Relaxed structures: Fm-3m Pd(111) on R-3m SrZrN2(10-14)

11 cells of Pd(111) on 3 of SrZrN2(10-14), with [2-31] along [20-2-1]; the film is strained by +3.0% and −4.0% in the plane and +0.8% along its normal. The learned potential PET-MAD placed the film on the substrate, for up to three pairs of terminations. DFT then relaxed up to 6 Å on each side of the interface, with the rest of the substrate held and the rest of the film rigid, and the same atoms of each slab alone.

The interface (N60Pd66Sr30Zr30), relaxed in r2SCAN+rVV10:
186
Lattice="0 7.0762 0 -10.1092 0 0 0 0 50.4" pbc="T T F"
Sr -8.425 6.736 7.237
Sr -5.055 6.736 7.237
Sr -1.685 6.736 7.237
N -6.747 1.75 7.459
N -3.377 1.75 7.459
N -0.007 1.75 7.459
Zr -8.423 3.191 7.668
Zr -5.053 3.191 7.668
Zr -1.683 3.191 7.668
N -6.745 4.767 7.677
N -3.376 4.767 7.677
N -0.006 4.767 7.677
N -8.426 3.311 9.748
N -5.057 3.311 9.748
N -1.687 3.311 9.748
Sr -10.108 1.275 9.908
Sr -6.738 1.275 9.908
Sr -3.368 1.275 9.908
Zr -6.74 4.92 9.87
Zr -3.371 4.92 9.87
Zr -0.001 4.92 9.87
N -8.426 6.377 10.033
N -5.056 6.377 10.033
N -1.687 6.377 10.033
N -6.74 4.934 12.163
N -3.37 4.934 12.163
N 0 4.934 12.163
Sr -8.424 2.919 12.324
Sr -5.055 2.919 12.324
Sr -1.685 2.919 12.324
Zr -8.424 6.458 12.324
Zr -5.055 6.458 12.324
Zr -1.685 6.458 12.324
N -6.74 0.905 12.486
N -3.37 0.905 12.486
N 0 0.905 12.486
N -8.424 6.538 14.601
N -5.055 6.538 14.601
N -1.685 6.538 14.601
Zr -6.74 0.986 14.762
Zr -3.37 0.986 14.762
Zr 0 0.986 14.762
Sr -6.74 4.524 14.762
Sr -3.37 4.524 14.762
Sr 0 4.524 14.762
N -8.424 2.51 14.923
N -5.055 2.51 14.923
N -1.685 2.51 14.923
N -6.74 1.067 17.038
N -3.37 1.067 17.038
N 0 1.067 17.038
Zr -8.424 2.591 17.199
Zr -5.055 2.591 17.199
Zr -1.685 2.591 17.199
Sr -8.424 6.129 17.199
Sr -5.055 6.129 17.199
Sr -1.685 6.129 17.199
N -6.74 4.115 17.361
N -3.37 4.115 17.361
N 0 4.115 17.361
N -8.424 2.671 19.476
N -5.055 2.671 19.476
N -1.685 2.671 19.476
Sr -6.74 0.657 19.637
Sr -3.37 0.657 19.637
Sr 0 0.657 19.637
Zr -6.74 4.195 19.637
Zr -3.37 4.195 19.637
Zr 0 4.195 19.637
N -8.424 5.719 19.798
N -5.055 5.719 19.798
N -1.685 5.719 19.798
N -6.74 4.276 21.913
N -3.37 4.276 21.913
N 0 4.276 21.913
Sr -8.424 2.262 22.074
Sr -5.055 2.262 22.074
Sr -1.685 2.262 22.074
Zr -8.424 5.8 22.074
Zr -5.055 5.8 22.074
Zr -1.685 5.8 22.074
N -6.74 0.248 22.236
N -3.37 0.248 22.236
N 0 0.248 22.236
N -8.424 5.881 24.35
N -5.055 5.881 24.35
N -1.685 5.881 24.35
Zr -6.74 0.329 24.512
Zr -3.37 0.329 24.512
Zr 0 0.329 24.512
Sr -6.74 3.867 24.512
Sr -3.37 3.867 24.512
Sr 0 3.867 24.512
N -8.424 1.853 24.673
N -5.055 1.853 24.673
N -1.685 1.853 24.673
N -6.733 0.422 26.776
N -3.372 0.411 26.768
N -0.005 0.407 26.767
Zr -8.418 1.907 26.946
Zr -5.057 1.892 26.93
Zr -1.675 1.878 26.931
Sr -8.421 5.506 26.978
Sr -5.065 5.496 26.956
Sr -1.678 5.486 26.975
N -6.74 3.471 27.101
N -3.368 3.458 27.068
N -0.001 3.477 27.119
N -8.434 2.035 29.099
N -1.664 1.969 29.131
N -5.041 2.025 29.157
Zr -3.373 3.511 29.205
Zr -10.091 3.48 29.291
Zr -6.75 3.544 29.284
N -5.078 5.034 29.39
N -1.735 4.972 29.448
Sr -10.105 0.006 29.506
Sr -3.383 0.003 29.481
Sr -6.744 0.111 29.514
N -8.409 5.041 29.482
Pd -1.706 1.876 31.318
Pd -4.534 2.335 31.403
Pd -2.397 4.512 31.549
Pd -5.194 4.989 31.501
Pd -8.133 5.515 31.594
Pd -8.893 1.135 31.95
Pd -7.133 3.029 31.982
Pd -9.939 3.664 32.058
Pd -6.202 0.394 32.225
Pd -0.72 6.402 32.18
Pd -3.445 7.022 32.236
Pd -2.788 2.608 33.66
Pd -5.467 3.223 34.006
Pd -3.708 5.17 34.061
Pd -6.437 5.715 34.098
Pd -0.085 1.976 34.164
Pd -8.361 3.913 34.206
Pd -1.055 4.602 34.237
Pd -9.132 6.473 34.168
Pd -7.413 1.395 34.31
Pd -1.915 0.142 34.355
Pd -4.665 0.746 34.377
Pd -3.991 3.566 36.285
Pd -0.311 0.357 36.446
Pd -1.292 2.937 36.373
Pd -6.76 4.212 36.374
Pd -9.551 4.872 36.433
Pd -4.925 6.128 36.432
Pd -7.658 6.769 36.43
Pd -3.11 1.055 36.487
Pd -5.877 1.695 36.488
Pd -8.643 2.309 36.465
Pd -2.216 5.531 36.463
Pd -6.158 0.073 38.673
Pd -8.915 0.716 38.673
Pd -1.563 1.359 38.673
Pd -4.32 2.002 38.673
Pd -7.077 2.646 38.673
Pd -9.834 3.289 38.673
Pd -2.482 3.932 38.673
Pd -5.239 4.576 38.673
Pd -7.996 5.219 38.673
Pd -0.644 5.862 38.673
Pd -3.401 6.505 38.673
Pd -4.62 0.393 40.908
Pd -7.377 1.036 40.908
Pd -0.024 1.68 40.908
Pd -2.781 2.323 40.908
Pd -5.539 2.966 40.908
Pd -8.296 3.61 40.908
Pd -0.944 4.253 40.908
Pd -3.701 4.896 40.908
Pd -6.458 5.54 40.908
Pd -9.215 6.183 40.908
Pd -1.863 6.826 40.908
Pd -0.312 0.052 43.172
Pd -3.07 0.695 43.172
Pd -5.827 1.339 43.172
Pd -8.584 1.982 43.172
Pd -1.231 2.625 43.172
Pd -3.989 3.268 43.172
Pd -6.745 3.912 43.172
Pd -9.503 4.555 43.172
Pd -2.15 5.198 43.172
Pd -4.907 5.842 43.172
Pd -7.665 6.485 43.172

The strained slab of Fm-3m Pd(111) alone (Pd66), relaxed in r2SCAN+rVV10:
66
Lattice="0 7.0762 0 -10.1092 0 0 0 0 25.6" pbc="T T F"
Pd -6.16 0.335 7.183
Pd -8.917 0.98 7.182
Pd -1.567 1.622 7.185
Pd -4.324 2.267 7.185
Pd -7.079 2.91 7.185
Pd -9.839 3.552 7.186
Pd -2.484 4.196 7.184
Pd -5.242 4.839 7.183
Pd -8.001 5.483 7.186
Pd -0.647 6.127 7.186
Pd -3.405 6.77 7.183
Pd -4.627 0.634 9.448
Pd -7.384 1.277 9.446
Pd -0.033 1.921 9.448
Pd -2.789 2.565 9.449
Pd -5.546 3.206 9.449
Pd -8.303 3.85 9.45
Pd -0.95 4.495 9.448
Pd -3.709 5.136 9.447
Pd -6.465 5.78 9.447
Pd -9.222 6.426 9.449
Pd -1.872 7.067 9.448
Pd -0.338 0.305 11.684
Pd -3.095 0.949 11.683
Pd -5.854 1.59 11.683
Pd -8.61 2.235 11.683
Pd -1.258 2.878 11.683
Pd -4.016 3.521 11.683
Pd -6.771 4.165 11.683
Pd -9.53 4.808 11.684
Pd -2.178 5.451 11.682
Pd -4.933 6.094 11.682
Pd -7.691 6.737 11.682
Pd -8.915 0.632 13.919
Pd -1.563 1.276 13.919
Pd -4.32 1.919 13.919
Pd -7.077 2.562 13.919
Pd -9.834 3.205 13.919
Pd -2.482 3.849 13.919
Pd -5.239 4.492 13.919
Pd -7.996 5.135 13.919
Pd -0.644 5.779 13.919
Pd -3.401 6.422 13.919
Pd -6.158 7.065 13.919
Pd -4.619 0.31 16.154
Pd -7.376 0.953 16.154
Pd -0.024 1.596 16.154
Pd -2.781 2.239 16.154
Pd -5.538 2.883 16.154
Pd -8.295 3.526 16.154
Pd -0.943 4.169 16.154
Pd -3.7 4.813 16.154
Pd -6.457 5.456 16.154
Pd -9.214 6.099 16.154
Pd -1.862 6.742 16.154
Pd -3.069 0.612 18.418
Pd -5.826 1.255 18.418
Pd -8.583 1.898 18.418
Pd -1.231 2.541 18.418
Pd -3.988 3.185 18.418
Pd -6.745 3.828 18.418
Pd -9.502 4.471 18.418
Pd -2.15 5.115 18.418
Pd -4.907 5.758 18.418
Pd -7.664 6.401 18.418
Pd -0.312 7.044 18.418
